Relaxed surfaces of Cs4Cd2GeSiTe8 (P-42m)

Miller indices refer to the conventional cell with roughly a = 9.0 Å, c = 7.3 Å. A slab's termination, or an adsorbate's site, needn't be the most stable one. Unless it was free, the lattice is the bulk crystal's, which may come from another functional.

A (110) slab (4 Cd, 8 Cs, 2 Ge, 2 Si and 16 Te atoms), relaxed in r2SCAN+rVV10:
32
Lattice="7.3566 0 0 0 12.7944 0 0 0 29.1744" pbc="T T F"
Cs 7.23 9.447 8.427
Cs 3.54 3.036 8.46
Te 5.792 0.05 9.406
Te 2.08 6.442 9.359
Si 0.012 0.02 11.402
Cd 3.694 0.005 11.409
Te 1.595 2 11.409
Te 5.361 4.394 11.356
Cd 0.027 6.417 11.4
Ge 3.707 6.417 11.407
Te 5.335 8.447 11.414
Te 1.61 10.835 11.361
Te 5.763 0.015 13.382
Te 2.04 6.413 13.426
Cs 0.015 3.216 14.605
Cs 3.694 3.214 14.56
Cs 0.015 9.613 14.569
Cs 3.694 9.611 14.615
Te 2.04 0.016 15.749
Te 5.763 6.412 15.792
Cd 0.027 0.019 17.775
Ge 3.707 0.019 17.767
Te 5.335 2.05 17.761
Te 1.61 4.438 17.813
Si 0.012 6.417 17.773
Cd 3.694 6.402 17.766
Te 1.595 8.397 17.765
Te 5.361 10.791 17.819
Te 2.08 0.045 19.816
Te 5.792 6.447 19.769
Cs 7.23 3.049 20.747
Cs 3.54 9.433 20.714

A (110) slab (4 Cd, 8 Cs, 2 Ge, 2 Si and 16 Te atoms), relaxed in r2SCAN+rVV10 with the first 8 atoms held:
32
Lattice="7.3566 0 0 0 12.7944 0 0 0 28.0071" pbc="T T F"
Te 5.756 0 13.373
Te 2.024 6.397 13.42
Cs 0 3.199 14.587
Cs 3.678 3.199 14.587
Cs 0 9.596 14.587
Cs 3.678 9.596 14.587
Te 2.024 0 15.755
Te 5.756 6.397 15.801
Cs 7.233 3.464 8.39
Cs 7.233 9.33 8.39
Cs 3.58 3.036 8.631
Cs 3.58 9.758 8.631
Te 1.916 6.397 8.892
Te 5.754 0 9.287
Ge 3.711 6.397 11.307
Si 7.284 0 11.357
Te 1.531 1.983 11.358
Te 5.497 4.296 11.381
Cd 0.117 6.397 11.382
Te 5.497 8.498 11.381
Te 1.531 10.812 11.358
Cd 3.591 0 11.632
Ge 3.762 0 17.725
Si 0.081 6.397 17.716
Te 5.389 2.032 17.773
Te 1.659 4.417 17.786
Te 1.659 8.377 17.786
Te 5.389 10.763 17.773
Cd 0.044 0 17.974
Cd 3.737 6.397 17.984
Te 5.926 6.397 19.716
Te 2.186 0 19.752

A (110) slab (4 Cd, 8 Cs, 2 Ge, 2 Si and 16 Te atoms), relaxed in r2SCAN+rVV10 with the first 8 atoms held:
32
Lattice="7.3566 0 0 0 12.7944 0 0 0 28.0071" pbc="T T F"
Te 5.756 0 13.373
Te 2.024 6.397 13.42
Cs 0 3.199 14.587
Cs 3.678 3.199 14.587
Cs 0 9.596 14.587
Cs 3.678 9.596 14.587
Te 2.024 0 15.755
Te 5.756 6.397 15.801
Cs 7.217 3.435 8.397
Cs 7.217 9.359 8.397
Cs 3.57 3.083 8.64
Cs 3.57 9.712 8.64
Te 1.846 6.397 8.843
Te 5.73 0 9.304
Ge 3.701 6.397 11.295
Si 7.284 0 11.36
Te 1.535 1.977 11.358
Te 5.494 4.303 11.397
Cd 0.125 6.397 11.364
Te 5.494 8.491 11.397
Te 1.535 10.817 11.358
Cd 3.603 0 11.611
Ge 3.769 0 17.721
Si 0.087 6.397 17.709
Te 5.389 2.032 17.775
Te 1.656 4.415 17.784
Te 1.656 8.38 17.784
Te 5.389 10.762 17.775
Cd 0.046 0 17.974
Cd 3.733 6.397 17.975
Te 5.931 6.397 19.713
Te 2.194 0 19.755

A (100) slab (4 Cd, 8 Cs, 2 Ge, 2 Si and 16 Te atoms), relaxed in r2SCAN+rVV10 with the first 16 atoms held:
32
Lattice="7.3566 0 0 0 9.047 0 0 0 32.7902" pbc="T T F"
Te 2.024 1.436 12.68
Te 5.332 7.611 12.68
Cd 0 0 14.117
Ge 3.678 0 14.117
Cs 0 4.524 14.117
Cs 3.678 4.524 14.117
Te 5.332 1.436 15.553
Te 2.024 7.611 15.553
Te 1.6 3.12 17.237
Te 5.756 5.927 17.237
Cs 0 0 18.64
Cs 3.678 0 18.64
Si 0 4.524 18.64
Cd 3.678 4.524 18.64
Te 5.756 3.12 20.044
Te 1.6 5.927 20.044
Te 1.58 3.153 8.216
Te 5.777 5.894 8.216
Cs 3.678 0 9.518
Si 0 4.524 9.638
Cd 3.678 4.524 9.578
Cs 0 0 9.739
Te 5.741 3.103 11.033
Te 1.615 5.944 11.033
Te 2.002 1.45 21.692
Te 5.355 7.597 21.692
Cs 3.678 4.524 22.975
Ge 3.678 0 23.113
Cd 0 0 23.189
Cs 0 4.524 23.274
Te 5.301 1.404 24.575
Te 2.056 7.643 24.575

A (201) slab (6 Cd, 12 Cs, 3 Ge, 3 Si and 24 Te atoms), relaxed in r2SCAN+rVV10 with the first 16 atoms held:
48
Lattice="9.047 0 0 0 17.2721 0 0 0 26.7279" pbc="T T F"
Te 1.436 6.822 12.043
Te 3.12 15.803 12.294
Ge 0 4.661 12.401
Cs 4.524 4.661 12.401
Cs 0 13.297 12.401
Cd 4.524 13.297 12.401
Te 3.12 10.792 12.507
Te 1.436 2.5 12.758
Te 5.927 1.257 13.97
Te 7.611 10.271 14.164
Cd 0 7.795 14.327
Cs 4.524 7.795 14.327
Cs 0 16.431 14.327
Si 4.524 16.431 14.327
Te 7.611 5.318 14.49
Te 5.927 14.333 14.685
Cs 0.386 6.416 8.148
Te 1.479 0.618 8.192
Te 3.277 9.616 8.421
Cs 4.547 15.13 8.353
Te 3.511 4.499 8.544
Te 1.172 13.528 8.686
Cd 4.118 7.007 9.14
Ge 0.427 15.814 9.12
Te 5.995 12.263 10.17
Te 7.552 4.092 10.341
Cs 4.551 1.51 10.352
Cd 0.024 1.724 10.43
Cs 0.069 10.049 10.388
Si 4.576 10.194 10.509
Te 7.589 16.438 10.681
Te 6.011 8.13 10.927
Te 1.512 13.065 15.827
Te 3.087 4.646 16.07
Ge 0.039 10.933 16.222
Cd 4.554 2.077 16.301
Cs 4.593 11.059 16.32
Te 3.067 16.966 16.332
Cs 0.043 2.311 16.372
Te 1.494 8.804 16.562
Si 4.932 5.219 17.582
Cd 8.662 14.152 17.635
Te 5.597 7.45 18.048
Te 7.984 16.646 18.208
Cs 9.04 5.974 18.379
Te 7.756 11.566 18.363
Te 5.987 3.231 18.514
Cs 4.905 14.668 18.591

A (211) slab (6 Cd, 12 Cs, 3 Ge, 3 Si and 24 Te atoms), relaxed in r2SCAN+rVV10 with the first 16 atoms held:
48
Lattice="11.6605 0 0 2.3781 14.5658 0 0 0 25.2429" pbc="T T F"
Cs 4.699 3.9 11.735
Si 10.529 3.9 11.735
Cs 5.888 11.183 11.735
Ge 11.718 11.183 11.735
Te 10.608 6.439 11.956
Te 11.789 13.791 11.969
Te 0.967 2.75 12.614
Te 2.215 9.996 12.627
Te 4.628 0.267 12.795
Te 5.809 7.578 12.86
Te 8.431 3.308 13.056
Te 9.56 10.586 13.095
Cs 2.378 6.137 13.508
Cd 8.208 6.137 13.508
Cs 3.567 13.42 13.508
Cd 9.397 13.42 13.508
Cs 10.847 6.605 8.067
Cs 12.019 13.88 8.105
Te 3.55 2.068 8.39
Te 4.765 9.377 8.388
Te 7.903 12.846 8.75
Te 6.844 5.488 8.793
Ge 4.834 6.912 8.823
Si 5.968 14.245 8.852
Te 11.632 10.355 9.221
Te 10.412 3.115 9.292
Te 2.563 6.119 9.576
Te 3.774 13.419 9.553
Cd 1.165 1.755 10.009
Cd 2.376 9.024 10.004
Cs 7.035 1.556 10.05
Cs 8.246 8.835 10.07
Ge 4.735 1.149 15.273
Si 5.941 8.413 15.272
Te 5.999 10.939 15.429
Cs 10.515 1.103 15.489
Te 4.764 3.746 15.455
Cs 11.693 8.371 15.477
Te 6.94 0.054 16.107
Te 8.089 7.359 16.096
Cd 2.102 3.197 16.345
Te 11.568 4.7 16.307
Cd 3.314 10.445 16.286
Te 12.784 11.958 16.268
Te 2.67 0.443 16.644
Te 3.939 7.703 16.607
Cs 8.017 3.801 17.315
Cs 9.227 11.073 17.324
